Relaxed structures from a DFT study of an adlayer of WCp on Si-terminated tetragonal WSi2(112)

They can include metastable forms and reference structures, such as a clean host or a free molecule. Learned potentials proposed many of the starting structures, and made any amorphous part.

A slab (C25H25Si60W29), relaxed in rev-vdW-DF2 with the first 48 atoms held:
139
Lattice="12.8777 0 0 -3.2607 9.6582 0 0 0 27.5" pbc="T T F"
Si 3.079 3.092 6
Si 9.518 3.092 6
Si -0.154 6.311 6
Si 6.285 6.311 6
Si 3.051 9.531 6
Si 9.49 9.531 6
Si 5.51 2.3 6.67
Si 11.949 2.3 6.67
Si 2.276 5.519 6.67
Si 8.715 5.519 6.67
Si -0.957 8.739 6.67
Si 5.482 8.739 6.67
W 1.479 1.485 7.322
W 7.918 1.485 7.322
W 4.685 4.705 7.322
W 11.124 4.705 7.322
W 1.451 7.924 7.322
W 7.89 7.924 7.322
Si 3.887 0.671 7.973
Si 10.326 0.671 7.973
Si 0.654 3.89 7.973
Si 7.093 3.89 7.973
Si 3.86 7.109 7.973
Si 10.299 7.109 7.973
Si 3.085 3.098 8.643
Si 9.524 3.098 8.643
Si -0.148 6.317 8.643
Si 6.29 6.317 8.643
Si 3.057 9.537 8.643
Si 9.496 9.537 8.643
W 5.493 2.283 9.294
W 11.932 2.283 9.294
W 2.26 5.503 9.294
W 8.699 5.503 9.294
W -0.973 8.722 9.294
W 5.465 8.722 9.294
Si 1.462 1.468 9.946
Si 7.901 1.468 9.946
Si 4.668 4.688 9.946
Si 11.107 4.688 9.946
Si 1.435 7.907 9.946
Si 7.874 7.907 9.946
Si 3.893 0.676 10.616
Si 10.332 0.676 10.616
Si 0.66 3.896 10.616
Si 7.099 3.896 10.616
Si 3.866 7.115 10.616
Si 10.304 7.115 10.616
W -0.151 6.32 11.232
W 3.068 3.093 11.276
W 9.523 3.094 11.309
W 6.276 6.308 11.265
W 3.055 9.535 11.281
W 9.489 9.52 11.275
Si 5.482 2.273 11.94
Si 11.943 2.268 11.87
Si 2.257 5.518 11.926
Si 8.687 5.517 11.86
Si -0.97 8.731 11.94
Si 5.46 8.708 11.965
Si 1.475 1.467 12.619
Si 7.907 1.464 12.613
Si 4.671 4.698 12.578
Si 1.437 7.921 12.605
Si 7.871 7.919 12.625
Si 11.138 4.721 12.682
W 3.897 0.692 13.207
W 10.349 0.661 13.197
W 0.662 3.927 13.15
W 7.089 3.897 13.172
W 3.875 7.118 13.198
W 10.322 7.135 13.152
Si 9.504 3.077 13.936
Si -0.216 6.28 13.924
Si 3.068 3.08 14.021
Si 6.244 6.264 14.011
Si 3.025 9.477 14.108
Si 9.453 9.472 14.142
Si 12.002 2.323 14.299
Si 8.79 5.535 14.282
Si 5.587 2.341 14.497
Si 2.345 5.571 14.475
Si -0.937 8.888 14.507
Si 5.604 8.784 14.575
W 4.692 4.7 15.149
W 7.987 1.536 15.183
W 1.374 1.653 15.22
W 7.979 7.726 15.237
W 1.359 7.859 15.161
H 10.159 3.3 16.492
H 0.167 4.168 16.515
H 4.957 6.364 16.478
H 5.518 3.544 16.556
H 10.318 0.621 16.735
C 9.342 2.628 16.749
H -2.291 7.989 16.697
C 0.7 3.272 16.822
H 2.834 3.911 16.759
H 9.581 5.496 16.766
C 9.446 1.223 16.943
C 2.103 3.131 16.92
H 7.591 4 16.943
C 9.015 6.413 16.912
C 9.561 7.728 16.931
H 5.156 0.418 17.04
C 7.994 3.001 17.01
H 3.617 7.987 17.025
C 2.541 7.923 17.093
C 0.311 8.492 17.148
C 1.63 9.029 17.105
C 0.109 2.027 17.186
H -0.443 6.38 17.209
C 1.775 6.716 17.156
C 0.398 7.069 17.158
H -0.601 9.062 17.204
C 2.4 1.804 17.329
H 11.92 1.865 17.292
C 5.06 4.228 17.337
C 4.71 5.631 17.287
H 2.177 5.721 17.282
C 7.635 6.508 17.254
C 8.519 8.623 17.328
C 8.174 0.734 17.377
C 7.279 1.834 17.414
H 6.941 5.688 17.372
H 11.898 0.011 17.539
C 1.163 1.119 17.509
H 3.392 1.428 17.544
C 7.33 7.868 17.518
H 4.687 9.383 17.693
H 6.259 1.81 17.77
H 1.036 0.13 17.931
H 6.379 8.235 17.882
C 4.387 6.015 18.604
C 4.899 3.786 18.663
H 4.094 7.009 18.93
H 5.017 2.769 19.029
C 4.498 4.887 19.435
H 4.264 4.862 20.498

A slab (C25H25Si60W29), relaxed in rev-vdW-DF2 with the first 48 atoms held:
139
Lattice="12.8777 0 0 -3.2607 9.6582 0 0 0 27.5" pbc="T T F"
Si 3.079 3.092 6
Si 9.518 3.092 6
Si -0.154 6.311 6
Si 6.285 6.311 6
Si 3.051 9.531 6
Si 9.49 9.531 6
Si 5.51 2.3 6.67
Si 11.949 2.3 6.67
Si 2.276 5.519 6.67
Si 8.715 5.519 6.67
Si -0.957 8.739 6.67
Si 5.482 8.739 6.67
W 1.479 1.485 7.322
W 7.918 1.485 7.322
W 4.685 4.705 7.322
W 11.124 4.705 7.322
W 1.451 7.924 7.322
W 7.89 7.924 7.322
Si 3.887 0.671 7.973
Si 10.326 0.671 7.973
Si 0.654 3.89 7.973
Si 7.093 3.89 7.973
Si 3.86 7.109 7.973
Si 10.299 7.109 7.973
Si 3.085 3.098 8.643
Si 9.524 3.098 8.643
Si -0.148 6.317 8.643
Si 6.29 6.317 8.643
Si 3.057 9.537 8.643
Si 9.496 9.537 8.643
W 5.493 2.283 9.294
W 11.932 2.283 9.294
W 2.26 5.503 9.294
W 8.699 5.503 9.294
W -0.973 8.722 9.294
W 5.465 8.722 9.294
Si 1.462 1.468 9.946
Si 7.901 1.468 9.946
Si 4.668 4.688 9.946
Si 11.107 4.688 9.946
Si 1.435 7.907 9.946
Si 7.874 7.907 9.946
Si 3.893 0.676 10.616
Si 10.332 0.676 10.616
Si 0.66 3.896 10.616
Si 7.099 3.896 10.616
Si 3.866 7.115 10.616
Si 10.304 7.115 10.616
W 3.045 9.529 11.247
W 9.489 9.541 11.234
W 3.07 3.1 11.28
W 9.523 3.08 11.274
W -0.161 6.311 11.287
W 6.289 6.312 11.33
Si 5.463 2.287 11.922
Si 11.941 2.295 11.94
Si 8.713 5.491 11.869
Si -0.974 8.737 11.932
Si 5.464 8.717 11.885
Si 2.247 5.491 11.977
Si 7.895 1.485 12.539
Si 1.464 1.487 12.635
Si 11.128 4.699 12.625
Si 1.435 7.912 12.594
Si 4.654 4.683 12.654
Si 7.898 7.942 12.677
W 10.315 7.146 13.146
W 3.894 0.695 13.185
W 10.338 0.693 13.164
W 0.664 3.909 13.233
W 7.098 3.877 13.155
W 3.873 7.126 13.19
Si 3.034 9.534 13.904
Si 9.44 9.488 13.898
Si 9.457 3.072 14.036
Si 6.264 6.266 14.017
Si -0.172 6.295 14.106
Si 3.01 3.029 14.196
Si 8.716 5.613 14.294
Si 5.513 8.819 14.352
Si 5.593 2.325 14.457
Si 11.931 2.438 14.498
Si -0.861 8.806 14.488
Si 2.393 5.588 14.583
W 7.949 1.415 15.091
W 1.311 1.397 15.217
W 4.785 4.638 15.247
W 10.946 4.836 15.223
W 1.547 7.991 15.161
H 7.401 3.833 16.444
H -1.528 7.489 16.482
H 4.2 7.653 16.465
H 6.619 0.551 16.588
H 7.008 9.249 16.629
H 9.675 2.2 16.708
C 2.745 9.299 16.668
C 6.444 4.185 16.815
C -1.793 6.492 16.811
H 8.852 6.558 16.785
C 3.21 7.966 16.755
H 11.622 1.864 16.906
C 9.763 5.983 16.927
H 6.722 6.415 16.936
H 9.284 9.035 16.873
C 0.272 0.272 16.991
H 4.021 0.549 17.046
C -0.205 1.612 16.956
C 6.084 5.542 17.042
C 9.031 1.413 17.124
C 5.317 3.357 17.138
C 1.38 9.326 17.052
H 5.324 2.274 17.193
C 0.914 2.489 17.197
H 0.892 3.572 17.218
C -0.882 5.454 17.196
H 0.196 5.543 17.233
C 2.14 7.157 17.25
C 9.5 0.04 17.254
C 1.658 0.314 17.296
C 2.057 1.669 17.43
C 9.852 4.631 17.364
C 1.011 8.001 17.442
C 4.254 4.219 17.529
C 4.745 5.552 17.501
H 2.196 6.104 17.504
H -0.99 9.107 17.48
H 9.021 3.987 17.614
C 11.223 4.316 17.552
H 3.04 2.015 17.718
H 3.272 3.931 17.886
H 4.235 6.408 17.904
H 0.085 7.687 17.906
H 11.591 3.404 17.999
C 8.16 1.641 18.258
C 5.633 9.135 18.376
H 7.664 2.575 18.515
H 5.781 8.119 18.74
C 8.066 0.457 18.984
H 7.452 0.306 19.871

A slab (C25H25Si60W29), relaxed in rev-vdW-DF2 with the first 48 atoms held:
139
Lattice="12.8777 0 0 -3.2607 9.6582 0 0 0 27.5" pbc="T T F"
Si 3.079 3.092 6
Si 9.518 3.092 6
Si -0.154 6.311 6
Si 6.285 6.311 6
Si 3.051 9.531 6
Si 9.49 9.531 6
Si 5.51 2.3 6.67
Si 11.949 2.3 6.67
Si 2.276 5.519 6.67
Si 8.715 5.519 6.67
Si -0.957 8.739 6.67
Si 5.482 8.739 6.67
W 1.479 1.485 7.322
W 7.918 1.485 7.322
W 4.685 4.705 7.322
W 11.124 4.705 7.322
W 1.451 7.924 7.322
W 7.89 7.924 7.322
Si 3.887 0.671 7.973
Si 10.326 0.671 7.973
Si 0.654 3.89 7.973
Si 7.093 3.89 7.973
Si 3.86 7.109 7.973
Si 10.299 7.109 7.973
Si 3.085 3.098 8.643
Si 9.524 3.098 8.643
Si -0.148 6.317 8.643
Si 6.29 6.317 8.643
Si 3.057 9.537 8.643
Si 9.496 9.537 8.643
W 5.493 2.283 9.294
W 11.932 2.283 9.294
W 2.26 5.503 9.294
W 8.699 5.503 9.294
W -0.973 8.722 9.294
W 5.465 8.722 9.294
Si 1.462 1.468 9.946
Si 7.901 1.468 9.946
Si 4.668 4.688 9.946
Si 11.107 4.688 9.946
Si 1.435 7.907 9.946
Si 7.874 7.907 9.946
Si 3.893 0.676 10.616
Si 10.332 0.676 10.616
Si 0.66 3.896 10.616
Si 7.099 3.896 10.616
Si 3.866 7.115 10.616
Si 10.304 7.115 10.616
W -0.156 6.322 11.234
W 6.278 6.31 11.247
W 3.072 3.091 11.287
W 9.521 3.093 11.33
W 3.041 9.539 11.28
W 9.495 9.519 11.274
Si 11.946 2.272 11.869
Si 2.259 5.517 11.932
Si 8.697 5.497 11.885
Si -0.965 8.734 11.94
Si 5.435 8.726 11.922
Si 5.479 2.272 11.977
Si 7.867 7.924 12.54
Si 1.482 1.48 12.625
Si 4.667 4.692 12.594
Si 1.436 7.925 12.636
Si 7.886 1.464 12.653
Si 11.13 4.723 12.676
W 0.669 3.926 13.146
W 3.896 0.69 13.233
W 10.33 0.658 13.155
W 7.105 3.907 13.191
W 3.865 7.134 13.186
W 10.309 7.132 13.165
Si -0.206 6.268 13.898
Si 6.266 6.315 13.906
Si 9.496 3.046 14.018
Si 9.427 9.511 14.036
Si 3.058 3.075 14.107
Si 2.98 9.468 14.196
Si 11.947 2.394 14.293
Si 8.745 5.601 14.354
Si 2.369 5.587 14.488
Si 5.564 8.764 14.457
Si -0.977 8.877 14.496
Si 5.624 2.37 14.582
W 7.921 7.855 15.093
W 8.014 1.419 15.246
W 1.298 1.617 15.223
W 4.776 4.771 15.16
W 1.28 7.836 15.218
H 10.616 0.592 16.451
H 1.709 4.266 16.485
H 7.426 4.439 16.469
H 6.576 6.993 16.585
H 10.216 6.021 16.659
C 5.966 6.082 16.67
H 9.632 8.634 16.722
C 9.66 0.952 16.819
H -0.794 3.349 16.776
C 1.438 3.27 16.812
C 6.434 4.75 16.758
C 0.113 2.769 16.921
H 9.957 3.179 16.946
H -0.372 5.815 16.866
C -0.244 8.049 16.949
H -1.296 8.301 16.896
C 9.312 2.311 17.047
C 0.233 6.71 16.987
H 3.978 6.984 17.042
C 8.526 0.133 17.137
C 4.6 6.105 17.051
C 8.982 7.852 17.137
H 4.11 0.352 17.217
C 2.341 2.228 17.202
H 3.42 2.311 17.246
H 5.262 8.708 17.189
C 0.872 8.927 17.197
C 5.366 3.938 17.251
C 9.446 6.478 17.278
C 1.618 6.752 17.3
C 0.193 1.416 17.358
C 4.234 4.779 17.441
C 2.015 8.108 17.436
C 7.468 1.004 17.523
C 7.971 2.333 17.499
H 5.423 2.885 17.505
H 2.229 5.889 17.49
H 12.234 0.776 17.603
C 1.561 1.093 17.552
H 2.996 8.454 17.732
H 6.481 0.724 17.874
H 7.466 3.193 17.9
H 3.307 4.463 17.902
H 1.921 0.179 18
C 8.106 8.088 18.267
C 8.832 5.923 18.399
H 7.613 9.025 18.517
H 8.974 4.908 18.769
C 8.004 6.909 18.998
H 7.384 6.765 19.882

A slab (C30H30Si60W30), relaxed in rev-vdW-DF2 with the first 48 atoms held:
150
Lattice="12.8777 0 0 -3.2607 9.6582 0 0 0 27.5" pbc="T T F"
Si 3.079 3.092 6
Si 9.518 3.092 6
Si -0.154 6.311 6
Si 6.285 6.311 6
Si 3.051 9.531 6
Si 9.49 9.531 6
Si 5.51 2.3 6.67
Si 11.949 2.3 6.67
Si 2.276 5.519 6.67
Si 8.715 5.519 6.67
Si -0.957 8.739 6.67
Si 5.482 8.739 6.67
W 1.479 1.485 7.322
W 7.918 1.485 7.322
W 4.685 4.705 7.322
W 11.124 4.705 7.322
W 1.451 7.924 7.322
W 7.89 7.924 7.322
Si 3.887 0.671 7.973
Si 10.326 0.671 7.973
Si 0.654 3.89 7.973
Si 7.093 3.89 7.973
Si 3.86 7.109 7.973
Si 10.299 7.109 7.973
Si 3.085 3.098 8.643
Si 9.524 3.098 8.643
Si -0.148 6.317 8.643
Si 6.29 6.317 8.643
Si 3.057 9.537 8.643
Si 9.496 9.537 8.643
W 5.493 2.283 9.294
W 11.932 2.283 9.294
W 2.26 5.503 9.294
W 8.699 5.503 9.294
W -0.973 8.722 9.294
W 5.465 8.722 9.294
Si 1.462 1.468 9.946
Si 7.901 1.468 9.946
Si 4.668 4.688 9.946
Si 11.107 4.688 9.946
Si 1.435 7.907 9.946
Si 7.874 7.907 9.946
Si 3.893 0.676 10.616
Si 10.332 0.676 10.616
Si 0.66 3.896 10.616
Si 7.099 3.896 10.616
Si 3.866 7.115 10.616
Si 10.304 7.115 10.616
W 9.514 3.093 11.227
W 3.082 3.078 11.298
W -0.162 6.307 11.299
W 6.282 6.315 11.277
W 9.497 9.534 11.28
W 3.037 9.542 11.369
Si 5.492 2.288 11.936
Si 11.933 2.299 11.904
Si 2.25 5.502 11.931
Si 8.709 5.509 11.907
Si -0.979 8.703 11.93
Si 5.467 8.721 11.891
Si 1.483 1.484 12.593
Si 4.675 4.718 12.592
Si 11.076 4.666 12.637
Si 1.44 7.886 12.638
Si 7.895 7.921 12.583
Si 7.908 1.491 12.691
W 10.338 0.705 13.145
W 3.934 0.645 13.221
W 0.657 3.894 13.193
W 7.109 3.915 13.155
W 3.847 7.123 13.197
W 10.303 7.122 13.201
Si 9.434 3.038 13.858
Si 9.471 9.56 13.944
Si 3.071 3.12 13.976
Si -0.289 6.177 14.02
Si 6.261 6.327 13.967
Si 3.12 9.411 14.111
Si 12.007 2.34 14.441
Si 5.582 8.784 14.368
Si 5.623 2.558 14.548
Si 2.347 5.552 14.488
Si 8.707 5.648 14.453
Si -0.962 8.782 14.492
W 1.605 1.487 15.128
W 4.716 4.804 15.196
W 7.908 8.091 15.181
W 10.856 4.503 15.263
W 1.285 7.801 15.333
W 4.682 0.71 15.719
H -0.216 0.792 16.343
H 2.722 3.698 16.329
H 8.903 2.395 16.353
H 6.967 6.223 16.378
H -1.029 6.394 16.486
H 4.598 9.239 16.646
H 9.994 0.753 16.727
H 6.883 1.987 16.685
C 9.549 3.201 16.698
H 8.172 4.945 16.725
C 6.092 5.714 16.739
H 4.532 7.318 16.661
C 8.826 9.579 16.653
C 2.272 2.815 16.763
C 9.165 4.563 16.859
C 4.808 6.303 16.912
C -0.152 6.891 16.867
H -2.523 7.982 16.919
C 7.424 9.598 16.893
H 0.224 3.481 16.991
H 1.328 5.251 17.014
C 9.33 8.304 17.025
C 6.032 4.357 17.128
C 1.119 6.309 17.108
C 10.88 3.075 17.18
H 6.855 3.664 17.187
C -0.102 8.256 17.214
H -0.942 8.929 17.209
C 2.972 1.658 17.269
H 11.425 2.152 17.283
C 0.962 2.752 17.268
C 6.539 1.223 17.379
C 3.965 5.283 17.428
C 10.259 5.262 17.448
C 7.075 8.345 17.45
C 7.362 0.037 17.501
H 4.075 1.67 17.45
C 1.987 7.36 17.521
C 8.24 7.551 17.533
C 4.72 4.11 17.565
C 1.227 8.569 17.594
C 11.308 4.345 17.657
H 2.958 5.35 17.79
H 10.269 6.281 17.799
H 6.1 8.065 17.808
H 3.002 7.315 17.866
H 4.342 3.222 18.029
H 8.274 6.569 17.983
H 1.586 9.463 18.113
H -0.654 4.572 18.188
C 2.131 1.099 18.312
C 0.909 1.75 18.286
C 6.158 1.549 18.756
C 4.14 9.29 18.82
H 0.046 1.497 18.901
H 2.409 0.304 19
H 5.641 2.436 19.104
H 4.638 8.411 19.229
C 6.644 0.569 19.596
H 6.495 0.524 20.674

A slab (C30H30Si60W30), relaxed in rev-vdW-DF2 with the first 48 atoms held:
150
Lattice="12.8777 0 0 -3.2607 9.6582 0 0 0 27.5" pbc="T T F"
Si 3.079 3.092 6
Si 9.518 3.092 6
Si -0.154 6.311 6
Si 6.285 6.311 6
Si 3.051 9.531 6
Si 9.49 9.531 6
Si 5.51 2.3 6.67
Si 11.949 2.3 6.67
Si 2.276 5.519 6.67
Si 8.715 5.519 6.67
Si -0.957 8.739 6.67
Si 5.482 8.739 6.67
W 1.479 1.485 7.322
W 7.918 1.485 7.322
W 4.685 4.705 7.322
W 11.124 4.705 7.322
W 1.451 7.924 7.322
W 7.89 7.924 7.322
Si 3.887 0.671 7.973
Si 10.326 0.671 7.973
Si 0.654 3.89 7.973
Si 7.093 3.89 7.973
Si 3.86 7.109 7.973
Si 10.299 7.109 7.973
Si 3.085 3.098 8.643
Si 9.524 3.098 8.643
Si -0.148 6.317 8.643
Si 6.29 6.317 8.643
Si 3.057 9.537 8.643
Si 9.496 9.537 8.643
W 5.493 2.283 9.294
W 11.932 2.283 9.294
W 2.26 5.503 9.294
W 8.699 5.503 9.294
W -0.973 8.722 9.294
W 5.465 8.722 9.294
Si 1.462 1.468 9.946
Si 7.901 1.468 9.946
Si 4.668 4.688 9.946
Si 11.107 4.688 9.946
Si 1.435 7.907 9.946
Si 7.874 7.907 9.946
Si 3.893 0.676 10.616
Si 10.332 0.676 10.616
Si 0.66 3.896 10.616
Si 7.099 3.896 10.616
Si 3.866 7.115 10.616
Si 10.304 7.115 10.616
W 9.515 3.096 11.233
W 3.09 3.079 11.313
W -0.159 6.3 11.298
W 6.275 6.312 11.296
W 9.483 9.538 11.271
W 3.034 9.543 11.355
Si 5.501 2.294 11.941
Si 11.924 2.305 11.901
Si 2.255 5.504 11.942
Si 8.705 5.511 11.919
Si -0.997 8.691 11.915
Si 5.465 8.719 11.913
Si 1.468 1.495 12.549
Si 4.677 4.708 12.647
Si 11.091 4.691 12.621
Si 1.436 7.898 12.614
Si 7.884 7.918 12.595
Si 7.915 1.483 12.693
W 3.872 0.636 13.166
W 10.34 0.707 13.153
W 0.675 3.904 13.209
W 7.121 3.916 13.171
W 3.846 7.136 13.231
W 10.295 7.131 13.194
Si 9.46 3.042 13.866
Si 9.477 9.557 13.919
Si 3.094 3.085 14.038
Si 6.262 6.321 14.013
Si -0.275 6.221 14.067
Si 3.079 9.474 14.098
Si 12.012 2.348 14.431
Si 5.594 8.805 14.428
Si 2.373 5.537 14.51
Si 8.739 5.633 14.486
Si -0.998 8.787 14.481
Si 5.878 2.528 14.693
W 1.545 1.478 15.108
W 10.931 4.536 15.219
W 1.298 7.939 15.243
W 7.973 8.068 15.202
W 4.733 4.753 15.28
W 4.311 0.96 15.583
H 9.175 2.287 16.422
H 7.147 5.992 16.351
H 0.125 0.671 16.499
H 1.432 3.452 16.592
C 9.835 3.101 16.715
C 6.24 5.566 16.749
H -0.79 6.446 16.74
H 4.868 7.309 16.702
H -2.323 7.752 16.719
C 9.11 9.445 16.675
H 7.119 1.865 16.904
H 3.745 2.484 16.914
C 9.563 8.124 16.927
H 10.329 0.716 16.989
H 11.83 2.119 16.953
C 11.237 3.016 16.955
C 9.427 4.419 17.037
H 1.668 5.461 16.999
C 5.024 6.271 16.965
C 1.414 6.513 17.044
C 0.087 7.017 16.99
C 7.724 9.519 17.017
H 8.4 4.742 17.057
H 5.053 9.243 17.055
C 2.889 1.842 17.245
C 1.577 2.533 17.181
C 6.074 4.236 17.197
H 6.845 3.484 17.256
C 2.282 7.627 17.26
C 0.11 8.396 17.265
C -1.182 4.285 17.41
C 1.477 8.803 17.391
H -0.761 9.027 17.384
C 10.569 5.149 17.477
C 8.472 7.399 17.471
H 3.336 7.656 17.453
C 7.348 8.251 17.526
C 4.124 5.366 17.595
C 4.778 4.132 17.749
H 5.176 0.085 17.763
C 7.111 1.266 17.808
H -0.185 4.519 17.755
C 7.791 0.034 17.898
H 10.566 6.132 17.925
H 8.492 6.402 17.883
H 3.171 5.584 18.045
H 6.398 8.01 17.977
H 4.391 3.299 18.32
C 0.936 2.291 18.432
C 2.96 1.264 18.569
H -0.024 2.67 18.761
H 3.817 0.754 18.998
C 6.533 1.549 19.084
C 1.766 1.501 19.238
C 4.374 9.196 19.202
H 6.012 2.453 19.387
H 4.774 8.265 19.606
C 6.848 0.477 19.93
H 1.521 1.155 20.241
H 6.575 0.393 20.981

A slab (C30H30Si60W30), relaxed in rev-vdW-DF2 with the first 48 atoms held:
150
Lattice="12.8777 0 0 -3.2607 9.6582 0 0 0 27.5" pbc="T T F"
Si 3.079 3.092 6
Si 9.518 3.092 6
Si -0.154 6.311 6
Si 6.285 6.311 6
Si 3.051 9.531 6
Si 9.49 9.531 6
Si 5.51 2.3 6.67
Si 11.949 2.3 6.67
Si 2.276 5.519 6.67
Si 8.715 5.519 6.67
Si -0.957 8.739 6.67
Si 5.482 8.739 6.67
W 1.479 1.485 7.322
W 7.918 1.485 7.322
W 4.685 4.705 7.322
W 11.124 4.705 7.322
W 1.451 7.924 7.322
W 7.89 7.924 7.322
Si 3.887 0.671 7.973
Si 10.326 0.671 7.973
Si 0.654 3.89 7.973
Si 7.093 3.89 7.973
Si 3.86 7.109 7.973
Si 10.299 7.109 7.973
Si 3.085 3.098 8.643
Si 9.524 3.098 8.643
Si -0.148 6.317 8.643
Si 6.29 6.317 8.643
Si 3.057 9.537 8.643
Si 9.496 9.537 8.643
W 5.493 2.283 9.294
W 11.932 2.283 9.294
W 2.26 5.503 9.294
W 8.699 5.503 9.294
W -0.973 8.722 9.294
W 5.465 8.722 9.294
Si 1.462 1.468 9.946
Si 7.901 1.468 9.946
Si 4.668 4.688 9.946
Si 11.107 4.688 9.946
Si 1.435 7.907 9.946
Si 7.874 7.907 9.946
Si 3.893 0.676 10.616
Si 10.332 0.676 10.616
Si 0.66 3.896 10.616
Si 7.099 3.896 10.616
Si 3.866 7.115 10.616
Si 10.304 7.115 10.616
W 9.515 3.093 11.228
W 3.083 3.081 11.299
W -0.161 6.305 11.295
W 6.279 6.314 11.286
W 9.492 9.536 11.276
W 3.038 9.54 11.359
Si 5.49 2.289 11.937
Si 11.93 2.298 11.905
Si 2.252 5.498 11.936
Si 8.706 5.509 11.915
Si -0.986 8.7 11.924
Si 5.466 8.722 11.897
Si 1.48 1.491 12.561
Si 4.674 4.714 12.611
Si 11.08 4.676 12.617
Si 1.444 7.891 12.624
Si 7.892 7.918 12.59
Si 7.909 1.479 12.713
W 3.912 0.642 13.205
W 10.349 0.7 13.153
W 0.661 3.895 13.196
W 7.113 3.914 13.158
W 3.851 7.129 13.212
W 10.299 7.127 13.198
Si 9.448 3.034 13.855
Si 9.495 9.562 13.946
Si 3.076 3.108 14.025
Si -0.287 6.197 14.017
Si 6.264 6.311 13.992
Si 3.094 9.433 14.095
Si 12.034 2.334 14.447
Si 5.609 8.774 14.385
Si 2.348 5.55 14.493
Si 8.723 5.633 14.477
Si -0.971 8.79 14.486
Si 5.669 2.558 14.566
W 1.598 1.481 15.115
W 10.9 4.513 15.22
W 4.696 4.78 15.225
W 7.959 8.069 15.196
W 1.287 7.837 15.287
W 4.558 0.789 15.7
H 9.102 2.279 16.371
H 7.017 6.103 16.384
H 0.052 0.677 16.497
H -0.975 6.414 16.532
H 6.944 1.977 16.625
H 1.701 3.42 16.564
H 4.69 9.246 16.621
C 9.754 3.091 16.688
H 4.635 7.305 16.664
C 9.027 9.47 16.709
C 6.118 5.64 16.754
H -2.412 7.781 16.839
H 10.228 0.731 16.887
H 8.315 4.755 16.949
C 4.859 6.28 16.928
C -0.092 6.924 16.879
H 11.746 2.111 17.013
H 3.893 2.196 17.01
C 11.147 3.005 16.985
C 9.336 4.416 16.981
H 1.41 5.293 16.961
C 1.197 6.351 17.045
C 9.465 8.151 16.992
C 7.626 9.54 16.976
C 1.709 2.496 17.165
H 6.811 3.583 17.24
C 6.006 4.296 17.171
C -0.038 8.287 17.23
C 2.939 1.679 17.3
H -0.878 8.961 17.303
C 6.638 1.238 17.361
C 2.082 7.411 17.396
C 7.449 0.046 17.474
C -1.293 4.276 17.451
C 10.462 5.143 17.464
C 3.977 5.301 17.473
C 8.352 7.424 17.485
C 7.222 8.276 17.468
C 1.318 8.611 17.5
C 4.69 4.109 17.642
H 3.11 7.385 17.695
H -0.31 4.519 17.824
H 6.239 8.034 17.839
H 2.987 5.417 17.87
H 10.45 6.133 17.895
H 8.36 6.426 17.898
H 1.727 9.516 17.954
H 4.294 3.267 18.185
C 0.983 2.345 18.389
C 2.875 1.112 18.624
C 6.257 1.565 18.729
H 0.045 2.808 18.659
C 4.222 9.294 18.792
H 3.64 0.514 19.105
H 5.724 2.441 19.076
C 1.68 1.484 19.235
H 4.713 8.409 19.199
C 6.727 0.574 19.568
H 1.349 1.165 20.223
H 6.566 0.521 20.644
